Crystal record: Ti4Mo3 (C2/m)

The starting structure is a guess, made by putting other elements into another crystal's structure, and relaxing or resizing it with learned potentials.

Method
r2SCAN: meta-GGA DFT (VASP), gave the structure
HSE06: hybrid DFT (VASP), at the r2SCAN geometry
PBEsol: plane-wave DFT (VASP), relaxed for itself
SevenNet-l3i5: machine-learned potential, relaxed for itself

Computing times, on virtual CPUs of a shared Intel Xeon server
Method | k-points | One run
r2SCAN (VASP) | 10×10×8 | not given
r2SCAN (GPAW) | 10×10×8 | 20 min on 8 CPUs
PBEsol (VASP) | 10×10×8 | not given
r2SCAN-L (VASP) | 10×10×8 | not given
HSE06 (VASP) | 8×8×6 | not given
SevenNet-l3i5 | n/a | under 1 s on 1 CPU
One run is the wall time to compute the 7-atom cell from scratch, at fixed geometry with those k-points, plus any analysis of its bands, orbitals and charges, which differs between methods. HSE06 (VASP) takes its exact exchange from every second k-point along each axis.

HSE06 tends to make a metal's bands too wide and its moments too large, so a GGA is often nearer to measurement. The density of states is a broadened average over interpolated bands, and can be 20% or more from the value at the Fermi level itself.

Properties
Property | Method and value
Formation energy (eV/atom) | r2SCAN gives −0.106, PBEsol gives −0.117, SevenNet-l3i5 gives −0.192
Volume per atom (Å³) | r2SCAN gives 16.13, PBEsol gives 15.60, SevenNet-l3i5 gives 16.03
Bulk modulus (GPa) | SevenNet-l3i5 gives 165
Density of states at E_F (states/eV per atom) | r2SCAN gives 1.23, HSE06 gives 0.80, PBEsol gives 1.31

It has no band gap in r2SCAN, and the states at the Fermi level are mainly Ti d and Mo d. It has none in HSE06 either.

Stability
At 0 K, SevenNet-l3i5 finds no imaginary vibration in a supercell of 56 atoms.

Structure
Monoclinic, C2/m (No. 12), with a = 9.623 Å, b = 4.470 Å, c = 5.285 Å, β = 96.7°
Ti 4i (0.276, 0, 0.166), 4i (0.579, 0, 0.285)
Mo 2a (0, 0, 0), 4i (0.135, 0, 0.587)